Relaxed structures: Fm-3m KI(100) on I-42d CuAlS2(103)

6 cells of KI(100) on 3 of CuAlS2(103), with [01-1] along [3-1-1]; the film is strained by +3.7% and −1.9% in the plane and +0.1% along its normal. The learned potential PET-MAD placed the film on the substrate, for up to three pairs of terminations. DFT then relaxed up to 6 Å on each side of the interface, with the rest of the substrate held and the rest of the film rigid, and the same atoms of each slab alone.

The strained slab of Fm-3m KI(100) alone (36 I and 36 K atoms), relaxed in r2SCAN+rVV10:
72
Lattice="2.6386 9.4837 0 -15.8316 0 0 0 0 30.72" pbc="T T F"
I -8.395 0.329 6.589
I -13.233 1.909 6.589
I -2.239 3.49 6.589
I -7.076 5.071 6.589
I -11.913 6.651 6.589
I -0.919 8.232 6.589
K -0.479 0.324 6.654
K -5.316 1.905 6.654
K -10.154 3.486 6.654
K 0.84 5.066 6.654
K -3.997 6.647 6.654
K -8.834 8.227 6.654
K -8.397 0.32 10.095
I -0.482 0.324 10.119
K -13.234 1.901 10.095
I -5.319 1.904 10.119
I -10.157 3.485 10.119
K -2.24 3.481 10.095
K -7.077 5.062 10.095
I 0.837 5.066 10.119
K -11.915 6.643 10.095
I -4 6.646 10.119
I -8.838 8.227 10.119
K -0.921 8.223 10.095
I -8.401 0.316 13.605
K -0.485 0.316 13.605
I -13.238 1.897 13.605
K -5.322 1.897 13.605
K -10.16 3.477 13.605
I -2.244 3.477 13.605
I -7.081 5.058 13.605
K 0.835 5.058 13.605
I -11.919 6.638 13.605
K -4.003 6.638 13.605
K -8.84 8.219 13.605
I -0.925 8.219 13.605
K -8.401 0.316 17.114
I -0.485 0.316 17.114
K -13.238 1.897 17.114
I -5.322 1.897 17.114
I -10.16 3.477 17.114
K -2.244 3.477 17.114
K -7.081 5.058 17.114
I 0.835 5.058 17.114
K -11.919 6.638 17.114
I -4.003 6.638 17.114
I -8.84 8.219 17.114
K -0.925 8.219 17.114
I -8.393 0.327 20.601
K -0.475 0.324 20.625
I -13.23 1.907 20.601
K -5.313 1.905 20.625
K -10.15 3.485 20.625
I -2.236 3.488 20.601
I -7.074 5.068 20.601
K 0.844 5.066 20.625
I -11.911 6.649 20.601
K -3.994 6.646 20.625
K -8.831 8.227 20.625
I -0.917 8.23 20.601
K -8.394 0.323 24.068
I -0.479 0.327 24.131
K -13.232 1.904 24.068
I -5.317 1.907 24.131
I -10.154 3.488 24.131
K -2.238 3.485 24.068
K -7.075 5.065 24.068
I 0.84 5.068 24.131
K -11.913 6.646 24.068
I -3.997 6.649 24.131
I -8.835 8.23 24.131
K -0.918 8.226 24.068

The interface (42 Al, 42 Cu, 36 I, 36 K and 84 S atoms), relaxed in r2SCAN+rVV10:
240
Lattice="2.6386 9.4837 0 -15.8316 0 0 0 0 53.76" pbc="T T F"
S -11.928 5.279 6.814
S -6.65 5.279 6.814
S -1.373 5.279 6.814
S -11.813 1.617 7.608
S -6.536 1.617 7.608
S -1.259 1.617 7.608
Al -11.026 3.716 7.869
Al -5.749 3.716 7.869
Al -0.472 3.716 7.869
S -9.183 7.512 8.614
S -3.905 7.512 8.614
S 1.372 7.512 8.614
Al -10.936 0.013 8.821
Al -5.659 0.013 8.821
Al -0.381 0.013 8.821
Cu -12.915 5.527 8.776
Cu -7.638 5.527 8.776
Cu -2.361 5.527 8.776
S -14.541 3.83 9.289
S -9.264 3.83 9.289
S -3.986 3.83 9.289
Cu -12.995 2.025 9.535
Cu -7.718 2.025 9.535
Cu -2.44 2.025 9.535
S -14.385 0.225 10.047
S -9.108 0.225 10.047
S -3.831 0.225 10.047
Al -10.544 7.776 10.353
Al -5.267 7.776 10.353
Al 0.01 7.776 10.353
S -11.867 6.006 10.768
S -6.59 6.006 10.768
S -1.313 6.006 10.768
Al -10.515 4.224 11.113
Al -5.238 4.224 11.113
Al 0.039 4.224 11.113
S -11.859 2.439 11.496
S -6.582 2.439 11.496
S -1.305 2.439 11.496
Cu -10.569 0.552 11.778
Cu -5.292 0.552 11.778
Cu -0.015 0.552 11.778
S -9.276 8.23 12.206
S -3.999 8.23 12.206
S 1.278 8.23 12.206
Cu -13.193 6.428 12.573
Cu -7.916 6.428 12.573
Cu -2.639 6.428 12.573
S -14.512 4.578 12.918
S -9.235 4.578 12.918
S -3.958 4.578 12.918
Al -13.193 2.787 13.3
Al -7.916 2.787 13.3
Al -2.639 2.787 13.3
S -14.477 0.967 13.663
S -9.2 0.967 13.663
S -3.923 0.967 13.663
Al -10.554 8.63 14.027
Al -5.277 8.63 14.027
Al 0 8.63 14.027
S -11.874 6.839 14.409
S -6.596 6.839 14.409
S -1.319 6.839 14.409
Cu -10.554 4.989 14.753
Cu -5.277 4.989 14.753
Cu 0 4.989 14.753
S -11.908 3.169 15.117
S -6.631 3.169 15.117
S -1.354 3.169 15.117
Cu -10.554 1.349 15.48
Cu -5.277 1.349 15.48
Cu 0 1.349 15.48
S -9.235 8.983 15.824
S -3.958 8.983 15.824
S 1.319 8.983 15.824
Al -13.193 7.192 16.206
Al -7.916 7.192 16.206
Al -2.639 7.192 16.206
S -9.2 5.371 16.57
S -3.923 5.371 16.57
S 1.354 5.371 16.57
Al -13.193 3.551 16.933
Al -7.916 3.551 16.933
Al -2.639 3.551 16.933
S -14.512 1.76 17.316
S -9.235 1.76 17.316
S -3.958 1.76 17.316
Cu -10.554 9.394 17.66
Cu -5.277 9.394 17.66
Cu 0 9.394 17.66
S -11.908 7.574 18.023
S -6.631 7.574 18.023
S -1.354 7.574 18.023
Cu -10.554 5.753 18.386
Cu -5.277 5.753 18.386
Cu 0 5.753 18.386
S -11.874 3.904 18.73
S -6.597 3.904 18.73
S -1.319 3.904 18.73
Al -10.554 2.113 19.113
Al -5.277 2.113 19.113
Al 0 2.113 19.113
S -11.839 0.292 19.476
S -6.562 0.292 19.476
S -1.285 0.292 19.476
Al -13.193 7.956 19.839
Al -7.916 7.956 19.839
Al -2.639 7.956 19.839
S -9.235 6.164 20.222
S -3.958 6.164 20.222
S 1.319 6.164 20.222
Cu -13.193 4.315 20.566
Cu -7.916 4.315 20.566
Cu -2.639 4.315 20.566
S -14.547 2.495 20.929
S -9.27 2.495 20.929
S -3.993 2.495 20.929
Cu -13.193 0.674 21.293
Cu -7.916 0.674 21.293
Cu -2.639 0.674 21.293
S -1.325 8.309 21.648
S -11.883 8.31 21.66
S -6.609 8.316 21.661
Al -10.546 6.515 22.004
Al -5.27 6.518 22
Al 0.006 6.513 22.007
S -11.849 4.708 22.378
S -6.582 4.721 22.392
S -1.305 4.716 22.385
Al -10.543 2.885 22.77
Al -5.261 2.901 22.765
Al -0.005 2.884 22.758
S -11.886 1.09 23.146
S -6.598 1.106 23.108
S -1.329 1.082 23.114
Cu -13.178 8.737 23.534
Cu -2.646 8.744 23.486
Cu -7.874 8.745 23.556
S -4.016 6.907 23.844
S -9.279 6.902 23.851
S 1.279 6.886 23.851
Cu -13.002 5.111 24.338
Cu -2.429 5.132 24.357
Cu -7.669 5.178 24.389
S -14.503 3.293 24.523
S -9.182 3.318 24.521
S -3.918 3.309 24.522
Al -13.187 1.489 24.989
Al -7.83 1.526 24.974
Al -2.609 1.482 24.965
Al -11.03 7.085 25.221
Al -5.798 7.143 25.165
Al -0.428 7.129 25.269
S -1.347 9.152 25.329
S -11.888 9.128 25.399
S -6.589 9.219 25.398
Cu -10.947 3.526 25.878
Cu -0.409 3.63 25.916
Cu -5.64 3.696 25.916
S -11.957 5.499 26.311
S -1.425 5.569 26.348
S -6.672 5.621 26.394
S -1.49 1.872 26.782
S -6.738 1.954 26.803
Cu -0.292 0.029 26.921
S -12.194 1.943 26.883
Cu -5.297 0.309 26.989
Cu -10.359 0.744 27.004
I 2.01 7.876 28.887
K -11.998 4.36 29.281
K -5.816 7.352 29.267
K -10.608 9.432 29.313
K -0.941 5.863 29.437
I -2.622 8.888 29.383
I -9.819 1.003 29.543
K -7.278 3.301 29.486
I -4.069 4.393 29.48
I -9.134 6.265 29.469
K -2.398 1.4 29.629
I 0.777 2.918 29.643
I -7.167 2.929 32.937
I -11.987 4.497 32.86
K -4.06 4.5 32.942
K -8.94 6.124 32.928
I -0.972 6.115 32.92
I -5.826 7.622 32.877
K 2.109 7.664 32.85
K -2.793 9.243 32.925
I -10.686 9.272 32.878
K -10.223 1.305 32.979
I -2.326 1.296 33.012
K 0.757 2.929 33.011
I -10.237 1.336 36.427
K -2.321 1.336 36.427
K -7.158 2.917 36.427
I 0.758 2.917 36.427
K -11.996 4.497 36.427
I -4.08 4.497 36.427
I -8.917 6.078 36.427
K -1.002 6.078 36.427
K -5.839 7.658 36.427
I 2.077 7.658 36.427
K -10.676 9.239 36.427
I -2.761 9.239 36.427
K -10.237 1.336 39.937
I -2.321 1.336 39.937
I -7.158 2.917 39.937
K 0.758 2.917 39.937
I -11.996 4.497 39.937
K -4.08 4.497 39.937
K -8.917 6.078 39.937
I -1.002 6.078 39.937
I -5.839 7.658 39.937
K 2.077 7.658 39.937
I -10.676 9.239 39.937
K -2.761 9.239 39.937
I -10.229 1.346 43.423
K -2.311 1.344 43.448
K -7.149 2.924 43.448
I 0.765 2.927 43.423
K -11.986 4.505 43.448
I -4.072 4.508 43.423
I -8.91 6.088 43.423
K -0.992 6.086 43.448
K -5.83 7.666 43.448
I 2.085 7.669 43.423
K -10.667 9.247 43.448
I -2.753 9.25 43.423
K -10.23 1.343 46.89
K 0.764 2.924 46.89
K -4.074 4.504 46.89
K -8.911 6.085 46.89
K 2.083 7.666 46.89
K -2.754 9.246 46.89
I -2.315 1.347 46.954
I -7.153 2.927 46.954
I -11.99 4.508 46.954
I -0.996 6.088 46.954
I -5.833 7.669 46.954
I -10.671 9.25 46.954
